Relaxed structures: amorphous Hf67Si21Al12 oxynitride with 5% N

A learned potential made each cell by melting and quenching, and DFT then relaxed it at 0 K.

A cell of the glass, with its volume free (Al5Hf23N3O63Si7), relaxed in r2SCAN+rVV10:
101
Lattice="10.7828 0 0 0 10.7828 0 0 0 10.7828" pbc="T T T"
O 9.126 4.367 0.242
O 5.588 5.337 0.295
Hf 7.967 8.597 0.339
Hf 1.932 6.063 0.389
O 6.672 3.049 0.477
Si 3.151 8.744 0.505
O 1.544 8.253 0.597
Hf 4.513 3.432 0.722
O 3.218 1.696 0.801
O 3.759 7.253 0.805
O 6.891 10.062 0.84
O 1.002 0.193 1.148
Hf 9.335 2.466 1.103
Hf 7.399 4.814 1.183
O 2.918 4.523 1.32
O 7.713 6.905 1.481
Al 0.483 9.31 1.506
O 3.47 9.935 1.455
O 9.567 9.006 1.708
O 0.684 5.67 1.872
O 8.357 1.172 2.043
Al 3.923 0.723 2.183
O 0.384 2.696 2.192
Al 6.977 0.151 2.32
O 4.961 2.502 2.42
O 8.487 3.724 2.611
Hf 1.54 4.274 2.853
O 5.764 7.815 2.888
O 5.338 0.068 3.015
Si 7.09 6.963 3.031
Hf 0.967 0.916 3.052
O 6.949 5.35 3.242
O 0.864 9.562 3.24
N 2.819 1.399 3.735
O 7.473 9.933 3.651
O 2.427 7.022 3.901
Hf 9.407 9.395 3.912
O 10.08 0.623 4.021
Al 4.199 2.698 3.956
O 3.424 4.24 4.057
O 8.112 7.593 4.115
Si 8.082 4.12 4.199
Hf 5.551 9.164 4.333
O 0.988 4.874 4.647
O 3.587 9.618 4.699
O 6.67 3.604 4.919
Hf 1.727 8.523 4.903
O 9.121 2.98 4.952
O 8.984 5.283 4.993
O 10.514 7.969 5.012
O 4.83 7.084 5.225
O 4.997 1.78 5.279
Hf 3.043 5.807 5.324
Hf 3.29 0.559 5.775
O 9.024 9.96 5.752
Hf 9.343 1.079 5.902
O 0.409 2.182 6.029
Hf 10.513 4.158 5.983
Hf 8.865 7.134 6.019
Si 6.268 2.509 6.053
O 6.295 9.319 6.177
O 1.599 10.33 6.329
O 7.492 1.592 6.508
O 7.078 6.357 6.557
Si 5.492 6.521 6.599
N 2.289 7.539 6.691
O 4.518 5.178 6.753
O 1.953 4.647 6.94
O 2.874 2.127 7.042
O 10.176 5.947 7.242
O 5.588 3.01 7.427
O 4.039 10.232 7.391
O 8.831 8.362 7.622
O 9.97 0.772 7.929
O 5.073 7.423 7.894
Hf 0.996 1.963 7.98
Hf 2.306 9.357 8.019
O 10.397 3.553 8.064
Hf 3.638 3.738 8.098
Hf 1.503 6.225 8.066
Hf 5.84 9.492 8.057
O 0.597 8.262 8.671
O 6.368 0.444 8.76
O 7.701 4.136 8.785
Si 9.779 8.364 8.883
O 1.739 0.234 9.093
Hf 9.419 5.021 9.094
Hf 6.662 2.407 9.186
N 3.178 5.689 9.292
O 2.087 2.852 9.417
Si 9.583 0.662 9.491
O 4.713 2.914 9.621
O 3.558 8.821 9.685
O 0.536 5.658 9.811
O 6.448 8.198 9.784
O 9.43 9.794 9.797
Hf 4.855 6.829 9.899
O 9.174 7.204 9.859
O 8.381 1.55 10.071
O 10.724 1.597 10.276
Al 1.798 1.305 10.573

A cell of the glass, with its volume free (Al4Hf24N4O64Si8), relaxed in r2SCAN+rVV10:
104
Lattice="10.7952 0 0 0 10.7952 0 0 0 10.7952" pbc="T T T"
O 7.238 2.269 0.007
O 6.524 6.292 0.142
O 2.188 1.365 0.259
Hf 0.273 2.22 0.443
O 0.998 4.337 0.37
O 4.233 10.51 0.36
Hf 3.837 8.424 0.543
O 9.526 3.442 0.942
O 7.642 9.266 0.862
O 4.441 2.172 0.956
O 10.338 9.453 1.128
Si 3.471 0.877 1.198
Hf 2.586 5.361 1.182
O 4.792 4.706 1.252
Al 7.901 3.023 1.402
Hf 10.174 5.396 1.372
O 0.991 6.666 1.522
O 0.059 1.091 2.023
O 4.986 7.567 2.032
Si 4.443 3.344 2.088
O 7.306 4.497 2.142
Hf 6.714 6.499 2.171
O 2.921 8.913 2.256
Si 7.297 9.625 2.435
Si 10.252 10.44 2.417
O 2.872 3.764 2.487
O 6.078 10.705 2.545
O 8.907 6.447 2.569
O 3.316 0.723 2.775
O 7.929 2.333 3.048
Hf 1.356 8.037 3.026
N 8.654 10.517 3.019
O 2.912 6.335 3.113
O 0.049 4.564 3.223
N 6.939 8.283 3.425
N 5.185 2.846 3.505
O 0.33 9.756 3.638
Hf 4.954 0.731 3.922
O 5.802 5.699 3.877
Si 8.444 1.099 3.995
Hf 4.418 7.807 4.049
Hf 6.802 3.923 4.073
Al 9.627 5.995 4.155
Hf 2.872 4.762 4.433
O 0.281 6.966 4.394
N 9.956 1.398 4.665
Hf 0.04 3.244 4.808
O 8.969 4.387 4.824
O 2.402 8.348 4.82
O 4.526 9.722 4.826
O 2.11 2.775 4.865
O 7.171 0.966 5.096
Al 7.336 7.987 5.148
O 8.612 6.79 5.443
O 1.33 5.052 5.632
O 3.565 6.37 5.61
Hf 10.79 10.504 5.624
O 4.152 1.277 5.829
O 5.759 7.493 5.782
O 4.11 3.97 5.917
Si 3.225 2.576 6.065
O 6.719 4.315 6.114
Hf 1.461 7.067 6.127
O 1.718 0.252 6.161
O 10.765 8.584 6.333
O 8.008 9.151 6.348
Hf 5.285 5.713 6.597
Hf 3.444 10.149 6.633
O 10.185 3.222 6.711
Hf 8.586 4.754 6.883
Hf 7.412 0.172 7.063
O 9.521 0.391 7.223
O 10.196 6.006 7.336
O 5.534 10.246 7.307
Hf 9.259 7.813 7.432
O 2.546 2.675 7.487
O 2.353 8.613 7.529
O 7.512 6.359 7.652
O 7.573 2.191 8.071
Hf 9.723 2.105 8.35
O 3.422 0.217 8.515
O 4.938 6.179 8.478
O 1.448 6.596 8.534
O 9.171 4.061 8.765
Si 1.466 8.225 8.909
O 10.675 8.752 8.943
Hf 0.204 5.013 9.11
O 7.366 10.644 9.128
O 5.189 1.872 9.166
O 0.683 2.793 9.226
O 8.274 8.282 9.152
Hf 3.074 2.229 9.29
O 6.184 4.227 9.337
Hf 6.583 7.201 9.27
Hf 5.31 10.573 9.317
Si 6.61 2.699 9.377
O 5.268 8.624 9.782
O 3.384 4.053 9.94
O 9.866 0.924 10.123
Al 4.826 5.125 10.149
O 2.187 8.701 10.236
O 9.935 6.063 10.308
Hf 9.11 9.741 10.3
O 3.637 6.484 10.743

A cell of the glass, with its volume free (Al3Hf23N3O60Si7), relaxed in r2SCAN+rVV10:
96
Lattice="10.562 0 0 0 10.562 0 0 0 10.562" pbc="T T T"
Hf 3.809 0.588 0.033
O 7.509 7.692 0.018
Hf 1.284 8.321 0.114
Hf 0.974 2.38 0.231
Al 5.855 8.138 0.438
O 9.517 3.045 0.649
O 3.08 9.347 0.626
O 5.542 9.885 0.575
Hf 9.001 6.574 0.733
Hf 2.211 5.383 0.8
O 5.147 1.788 0.885
Hf 5.164 3.762 1.177
O 2.528 1.517 1.274
O 0.241 5.732 1.286
O 10.21 8.278 1.45
O 2.264 7.245 1.632
O 8.084 1.154 1.676
O 4.956 7.51 1.879
Si 9.266 2.144 2.005
O 1.431 3.769 1.997
Hf 6.342 0.45 2.124
O 0.167 1.436 2.098
O 3.868 5.127 2.184
O 8.513 5.634 2.448
Hf 3.352 8.789 2.587
O 6.369 3.393 2.704
O 6.965 9.356 2.917
Si 4.527 6.365 3.006
Si 0.203 8.379 2.977
Hf 10.454 4.886 3.137
O 1.514 9.301 3.06
O 9.108 3.243 3.18
O 4.199 10.504 3.184
Hf 1.827 2.103 3.317
O 5.896 5.846 3.649
O 3.762 2.399 3.745
O 0.31 6.884 3.679
Hf 7.47 4.493 3.895
O 9.714 9.079 3.99
O 6.176 1.006 4.167
Si 4.56 1.113 4.326
N 3.745 7.246 4.264
O 0.889 3.546 4.524
O 8.715 0.683 4.688
O 7.683 7.576 4.715
Hf 7.41 9.624 4.842
O 1.442 0.863 4.855
O 9.325 5.292 4.928
Hf 9.584 7.344 5.384
Hf 5.922 6.918 5.471
O 7.996 3.204 5.581
Hf 10.507 10.277 5.621
O 4.138 0.849 5.839
O 6.941 5.285 5.805
Si 8.353 1.701 5.914
O 0.912 8.276 5.864
O 5.803 8.979 5.929
Al 0.519 3.041 6.224
Hf 2.659 7.324 6.198
N 8.917 9.12 6.448
O 9.893 1.677 6.496
Al 8.544 4.754 6.595
O 7.171 0.958 6.795
O 2.095 2.639 6.943
O 4.491 6.822 6.988
O 10.192 4.187 7.249
Hf 2.886 0.694 7.3
O 1.974 5.669 7.257
O 9.334 6.532 7.258
O 3.188 9.067 7.259
O 0.935 10.556 7.481
O 6.803 7.216 7.661
O 4.682 4.289 7.858
Hf 5.128 8.627 7.894
O 7.552 4.425 8.067
Si 6.548 0.642 8.301
Hf 8.516 8.349 8.305
O 4.838 0.348 8.418
Hf 2.88 3.896 8.373
Hf 0.232 5.761 8.589
O 6.833 9.616 8.556
Hf 5.924 5.579 8.66
Si 0.076 0.252 8.886
O 9.25 10.086 8.998
O 2.856 1.798 9.166
O 10.487 1.823 9.197
O 7.089 1.769 9.277
O 10.155 7.602 9.496
O 5.037 7.419 9.577
O 1.229 4.174 9.714
O 1.885 6.655 9.711
Hf 8.037 3.508 9.762
O 9.231 5.238 9.807
O 1.138 10.259 10.001
O 3.635 4.239 10.347
N 6.507 4.603 10.482

A cell of the glass, with its volume free (Al5Hf23N3O63Si7), relaxed in r2SCAN+rVV10:
101
Lattice="10.7519 0 0 0 10.7519 0 0 0 10.7519" pbc="T T T"
Si 6.15 2.976 0.36
Hf 3.218 4.016 0.577
O 5.362 4.379 0.571
O 3.519 1.897 0.882
O 9.668 8.066 0.916
O 0.741 0.278 1.009
O 8.259 0.564 0.959
O 1.345 4.006 1.198
Hf 8.508 6.573 1.231
O 6.504 6.702 1.348
Si 3.288 9.391 1.338
Hf 9.884 9.943 1.37
O 2.213 8.129 1.52
O 4.787 8.794 1.455
O 6.016 2.056 1.702
O 9.6 4.811 1.657
Hf 0.716 2.069 1.752
Al 5.485 7.584 2.47
O 3.124 10.472 2.518
O 3.862 3.819 2.597
O 4.075 6.513 2.713
Hf 7.469 0.924 2.8
O 9.821 1.638 2.781
O 8.294 9.633 2.774
Hf 4.141 1.657 2.913
Si 9.942 5.171 3.231
O 0.509 6.091 3.15
O 5.702 0.15 3.318
O 2.033 1.793 3.274
O 8.658 6.237 3.373
N 0.096 9.577 3.436
Si 4.258 5.083 3.526
Hf 2.054 7.188 3.49
O 7.687 2.517 4.02
O 6.116 8.029 4.074
Si 9.284 9.59 4.094
Hf 1.74 10.652 4.167
O 10.054 3.953 4.29
O 5.692 5.108 4.268
O 2.892 5.393 4.398
Al 9.54 2.151 4.482
O 5.056 2.618 4.496
O 3.161 8.694 4.481
O 8.63 0.264 4.713
Hf 5.028 9.669 4.809
O 3.657 0.534 4.928
Al 6.553 3.584 4.956
O 8.961 8.385 5.138
O 0.375 1.148 5.236
Hf 7.587 6.672 5.213
O 7.774 4.727 5.549
O 1.215 7.365 5.451
O 6.061 0.243 6.072
Al 2.599 4.943 6.052
O 9.127 2.33 6.229
O 1.535 9.972 6.204
Hf 4.537 1.8 6.313
O 1.03 4.28 6.381
O 3.335 3.422 6.57
Hf 9.717 4.28 6.626
N 9.345 6.312 6.618
Si 0.408 0.331 6.687
Hf 7.908 0.738 6.713
O 6.243 2.866 6.748
Hf 10.427 7.97 6.651
Hf 2.771 8.084 6.666
O 4.575 8.997 6.705
O 3.268 6.248 6.94
O 6.791 7.313 6.959
N 9.781 10.182 7.084
O 3.368 1.238 7.908
O 0.708 1.302 7.918
Hf 1.761 2.963 7.9
O 8.326 4.287 8.093
O 7.57 9.882 8.12
O 1.466 8.127 8.197
Al 6.823 3.361 8.417
Hf 8.005 6.294 8.365
Hf 5.79 8.812 8.354
O 7.827 1.746 8.461
O 9.396 7.999 8.536
O 0.071 3.996 8.563
Si 9.118 9.584 8.552
O 6.182 5.076 8.868
O 4.247 7.688 9.18
O 5.289 10.424 9.353
O 2.714 3.226 9.58
O 6.846 7.569 9.613
O 5.517 2.407 9.684
Hf 3.913 0.938 9.781
O 9.6 10.362 9.87
Hf 2.318 7.596 10.039
Hf 8.879 1.592 10.14
O 8.884 5.764 10.207
O 0.933 6.267 10.229
Hf 5.411 6.24 10.266
Hf 10.617 4.654 10.457
O 2.962 9.859 10.559
O 10.435 2.569 10.74
O 7.695 3.158 10.708
O 3.433 5.954 10.731

A cell of the glass, with its volume free (Al4Hf24N4O64Si8), relaxed in r2SCAN+rVV10:
104
Lattice="10.6737 0 0 0 10.6737 0 0 0 10.6737" pbc="T T T"
O 0.05 5.875 0.007
O 5.866 1.516 0.299
O 8.79 7.585 0.379
O 3.012 2.578 0.606
Hf 6.511 3.425 0.627
O 7.973 4.879 0.727
Hf 3.183 9.839 0.713
Hf 1.333 4.031 0.786
O 2.548 5.708 0.853
O 6.293 9.587 0.986
O 10.233 3.145 1.102
Hf 9.593 1.226 1.288
N 1.194 8.097 1.537
N 7.912 2.25 1.725
O 4.839 5.981 1.884
Hf 10.085 7.084 1.933
O 1.973 0.29 1.983
O 4.416 0.32 2.005
Hf 6.509 0.615 2.071
O 5.051 3.135 2.224
O 0.299 5.282 2.445
O 3.783 8.673 2.378
Hf 3.291 1.946 2.549
Hf 8.946 4.101 2.51
O 1.693 3.163 2.588
Hf 2.775 6.981 2.555
O 8.245 10.425 2.593
O 10.425 0.749 3.109
O 8.63 6.134 3.195
O 9.927 8.649 3.347
Hf 1.078 9.825 3.338
O 7.115 4.064 3.469
Hf 5.025 4.744 3.601
Al 4.403 9.756 3.645
O 7.347 8.283 3.688
O 2.99 5.445 3.81
Si 8.52 9.393 3.809
O 5.811 0.189 4.002
O 9.944 3.286 4.068
O 2.964 0.01 4.215
Hf 1.246 4.158 4.293
Si 7.585 6.799 4.306
O 1.886 7.982 4.257
O 3.56 3.154 4.386
O 6.148 6.132 4.494
O 7.905 1.813 4.778
O 4.675 8.437 4.793
Hf 9.937 1.465 5.084
Al 7.288 3.419 5.089
O 0.126 5.541 5.12
O 1.268 2.293 5.347
O 0.544 10.437 5.273
N 8.502 9.982 5.427
O 8.422 6.966 5.739
Hf 6.75 0.385 5.785
Si 4.121 3.039 5.942
N 5.647 3.657 5.865
Si 1.877 7.777 5.883
Hf 2.201 0.608 6.036
O 3.956 1.503 6.352
O 8.109 4.179 6.422
O 2.482 6.353 6.372
O 0.41 8.047 6.425
Si 4.591 8.636 6.368
O 2.921 8.923 6.586
Hf 9.657 5.391 6.696
O 5.444 9.919 6.801
Hf 9.278 8.581 6.957
O 9.838 2.055 7.114
O 3.356 3.965 7.097
O 7.104 1.759 7.231
O 0.874 4.471 7.318
O 5.146 7.364 7.273
Si 2.341 5.184 7.501
O 1.608 0.917 7.941
Hf 6.431 3.675 7.925
O 9.614 10.187 8.104
O 9.627 6.822 8.152
O 7.545 8.317 8.22
O 7.089 5.689 8.291
Si 6.39 7.17 8.291
Al 0.106 3.028 8.378
Hf 8.524 1.205 8.653
O 4.883 2.157 8.71
O 9.527 4.269 8.693
O 2.676 5.899 8.933
O 6.794 0.003 9.067
Al 0.511 10.588 9.063
O 0.827 8.837 9.236
Hf 2.84 1.786 9.426
Si 5.523 0.88 9.524
O 7.463 2.843 9.482
O 1.5 3.329 9.481
O 10.281 1.597 9.592
O 4.171 0.026 9.773
Hf 8.894 5.764 9.773
O 5.355 4.513 9.886
O 5.951 7.374 9.867
Hf 1.483 7.3 10.133
O 1.786 0.282 10.292
Hf 7.535 9.05 10.325
O 3.383 7.973 10.5
Hf 4.423 6.137 10.607
O 8.806 10.582 10.623

A cell of the glass, with its volume free (Al5Hf23N3O63Si7), relaxed in r2SCAN+rVV10:
101
Lattice="10.8773 0 0 0 10.8773 0 0 0 10.8773" pbc="T T T"
Hf 5.354 3.534 0.092
O 1.25 3.57 0.147
O 9.493 3.99 0.236
O 1.618 8.513 0.199
O 2.911 0.672 0.318
O 6.348 1.845 0.577
Hf 8.331 2.426 1.04
O 9.631 9.011 1.081
Si 8.138 9.734 1.072
O 4.967 5.335 1.35
N 2.101 5.795 1.402
O 3.82 3.111 1.454
O 7.063 3.997 1.463
O 4.047 8.295 1.468
Al 2.37 7.612 1.583
O 8.427 0.384 1.685
Hf 0.114 4.415 1.72
O 0.869 1.358 1.759
N 7.077 9.155 2.256
O 9.726 2.937 2.399
Si 6.233 5.041 2.363
Hf 2.764 1.695 2.479
O 10.03 5.926 2.496
O 7.033 6.42 2.668
Hf 3.32 4.676 2.797
O 3.409 10.792 2.827
O 1.535 3.534 2.943
O 1.631 8.468 2.914
Hf 5.529 8.077 3.008
Al 8.715 6.61 3.35
O 10.433 10.482 3.37
Al 0.038 8.799 3.527
Hf 10.657 1.618 3.579
O 5.536 4.354 3.629
Hf 8.373 10.181 3.717
O 3.943 6.528 3.782
O 9.294 8.209 3.825
O 3.682 2.731 4.103
O 8.701 1.341 4.194
Hf 2.585 9.861 4.312
O 4.454 9.077 4.41
O 1.574 1.008 4.522
O 10.443 3.624 4.776
O 2.007 5.372 4.778
O 6.753 10.489 4.802
O 8.41 5.825 4.952
O 6.554 7.699 5.008
O 0.833 9.002 5.14
Si 3.405 6.21 5.335
Hf 5.069 3.271 5.415
Si 0.834 4.426 5.484
O 7.164 3.224 5.651
O 8.999 10.301 5.824
Si 7.493 6.81 5.938
Hf 7.632 1.182 5.972
O 4.316 5.052 5.962
Hf 5.259 10.046 6.029
O 5.584 1.234 6.101
O 3.267 10.647 6.111
Hf 8.901 4.09 6.196
O 3.098 7.456 6.312
O 1.463 3.284 6.393
O 10.788 5.437 6.388
Hf 2.106 1.436 6.557
Hf 10.569 9.535 6.66
O 9.227 2.231 6.891
O 8.65 7.585 6.933
O 3.841 2.701 7.044
O 6.857 5.675 6.959
O 0.473 0.397 7.185
O 6.171 9.13 7.52
O 0.756 8.06 7.851
O 7.57 0.538 7.984
Al 2.589 7.91 7.974
Hf 10.289 6.515 8.064
N 8.869 4.83 8.265
Hf 9.61 0.989 8.517
O 9.572 9.728 8.461
Si 3.757 2.589 8.634
Si 7.252 5.418 8.589
Hf 7.716 8.634 8.645
O 2.425 1.661 8.736
O 3.043 9.37 8.818
O 10.799 2.514 9.079
O 2.897 6.635 9.101
O 7.05 6.889 9.229
O 5.099 1.993 9.28
O 0.437 5.342 9.333
Al 10.071 4.035 9.49
O 6.411 4.362 9.459
O 3.647 3.899 9.617
O 9.534 7.543 9.589
Hf 6.553 0.692 9.775
O 0.006 0.127 10.103
O 8.474 1.642 10.078
O 5.323 10.145 10.249
Hf 2.257 5.252 10.263
Hf 10.706 9.013 10.304
O 7.773 9.815 10.362
Hf 1.247 1.615 10.544
Hf 3.514 9.699 10.69
